Relaxed crystal structures

InSiS (R-3m), relaxed in r2SCAN+rVV10:
{"group": "R-3m", "cell": {"a": 3.993, "c": 30.39}, "sites": [["In", "6c", 0, 0, 0.202], ["Si", "6c", 0, 0, 0.3443], ["S", "6c", 0, 0, 0.416]]}

InSiS (P-3m1), relaxed in r2SCAN+rVV10:
{"group": "P-3m1", "cell": {"a": 3.858, "c": 146.907}, "sites": [["Si", "2d", "1/3", "2/3", 0.0027], ["Si", "2d", "1/3", "2/3", 0.0187], ["Si", "2c", 0, 0, 0.024], ["Si", "2c", 0, 0, 0.04], ["Si", "2d", "2/3", "1/3", 0.0453], ["Si", "2d", "2/3", "1/3", 0.0613], ["Si", "2d", "1/3", "2/3", 0.0666], ["Si", "2d", "1/3", "2/3", 0.0827], ["Si", "2c", 0, 0, 0.088], ["Si", "2c", 0, 0, 0.104], ["Si", "2d", "2/3", "1/3", 0.1093], ["Si", "2d", "2/3", "1/3", 0.1253], ["Si", "2d", "1/3", "2/3", 0.1306], ["In", "2d", "1/3", "2/3", 0.1482], ["S", "2c", 0, 0, 0.1561], ["S", "2d", "1/3", "2/3", 0.1765], ["In", "2d", "2/3", "1/3", 0.1845], ["In", "2d", "2/3", "1/3", 0.2035], ["S", "2d", "1/3", "2/3", 0.2115], ["S", "2d", "2/3", "1/3", 0.2321], ["In", "2d", "1/3", "2/3", 0.2401], ["In", "2d", "1/3", "2/3", 0.2591], ["S", "2d", "2/3", "1/3", 0.2671], ["S", "2d", "1/3", "2/3", 0.2878], ["In", "2d", "2/3", "1/3", 0.2958], ["In", "2d", "2/3", "1/3", 0.3148], ["S", "2d", "1/3", "2/3", 0.3228], ["S", "2d", "2/3", "1/3", 0.3434], ["In", "2d", "1/3", "2/3", 0.3514], ["In", "2d", "1/3", "2/3", 0.3704], ["S", "2d", "2/3", "1/3", 0.3784], ["S", "2d", "1/3", "2/3", 0.399], ["In", "2d", "2/3", "1/3", 0.407], ["In", "2d", "2/3", "1/3", 0.426], ["S", "2d", "1/3", "2/3", 0.434], ["S", "2d", "2/3", "1/3", 0.4547], ["In", "2d", "1/3", "2/3", 0.4627], ["In", "2d", "1/3", "2/3", 0.4817], ["S", "2d", "2/3", "1/3", 0.4897]]}

InSiS (P2/m), relaxed in r2SCAN+rVV10:
{"group": "P2/m", "cell": {"a": 7.803, "b": 3.928, "c": 50.614, "beta": 92.25}, "sites": [["Si", "2m", 0.1237, 0, 0.014], ["Si", "2m", 0.6329, 0, 0.0126], ["Si", "2n", 0.1288, 0.5, 0.0402], ["Si", "2n", 0.6414, 0.5, 0.0392], ["Si", "2n", 0.3928, 0.5, 0.0641], ["Si", "2n", 0.8909, 0.5, 0.0683], ["Si", "2m", 0.3992, 0, 0.0897], ["Si", "2m", 0.8983, 0, 0.0956], ["Si", "2m", 0.1711, 0, 0.1191], ["Si", "2m", 0.6396, 0, 0.1195], ["Si", "2n", 0.2546, 0.5, 0.1428], ["Si", "2n", 0.5667, 0.5, 0.1429], ["In", "2n", 0.1773, 0.5, 0.192], ["In", "2n", 0.6734, 0.5, 0.1919], ["S", "2m", 0.4241, 0, 0.2007], ["S", "2m", 0.9231, 0, 0.1964], ["S", "2n", 0.1793, 0.5, 0.2421], ["S", "2n", 0.693, 0.5, 0.2422], ["In", "2m", 0.4537, 0, 0.25], ["In", "2m", 0.9501, 0, 0.2481], ["In", "2m", 0.4334, 0, 0.3045], ["In", "2m", 0.9324, 0, 0.3032], ["S", "2n", 0.2026, 0.5, 0.3107], ["S", "2n", 0.6978, 0.5, 0.3107], ["S", "2m", 0.4611, 0, 0.3546], ["S", "2m", 0.9607, 0, 0.3536], ["In", "2n", 0.1938, 0.5, 0.3609], ["In", "2n", 0.6954, 0.5, 0.361], ["In", "2n", 0.2485, 0.5, 0.4156], ["In", "2n", 0.749, 0.5, 0.4156], ["S", "2m", 0.4822, 0, 0.4224], ["S", "2m", 0.9823, 0, 0.4225], ["S", "2n", 0.2433, 0.5, 0.4658], ["S", "2n", 0.7433, 0.5, 0.4658], ["In", "2m", 0.5135, 0, 0.4727], ["In", "2m", 0.0137, 0, 0.4727]]}

InSiS (R3m), relaxed in r2SCAN+rVV10:
{"group": "R3m", "cell": {"a": 3.872, "c": 34.755}, "sites": [["Si", "3a", 0, 0, 0], ["Si", "3a", 0, 0, 0.6884], ["S", "3a", 0, 0, 0.9381], ["S", "3a", 0, 0, 0.4633], ["In", "3a", 0, 0, 0.7627], ["In", "3a", 0, 0, 0.2244]]}

InSiS (P-3m1), relaxed in r2SCAN+rVV10:
{"group": "P-3m1", "cell": {"a": 3.854, "c": 11.342}, "sites": [["Si", "2d", "1/3", "2/3", 0.034], ["In", "2d", "1/3", "2/3", 0.2627], ["S", "2d", "2/3", "1/3", 0.366]]}

InSiS (P-3m1), relaxed in r2SCAN+rVV10:
{"group": "P-3m1", "cell": {"a": 3.856, "c": 33.878}, "sites": [["In", "2c", 0, 0, 0.1803], ["In", "2d", "1/3", "2/3", 0.3382], ["In", "2d", "1/3", "2/3", 0.4205], ["Si", "2c", 0, 0, 0.1038], ["Si", "2d", "1/3", "2/3", 0.0115], ["Si", "2d", "1/3", "2/3", 0.081], ["S", "2d", "1/3", "2/3", 0.2149], ["S", "2d", "1/3", "2/3", 0.5447], ["S", "2d", "1/3", "2/3", 0.6966]]}
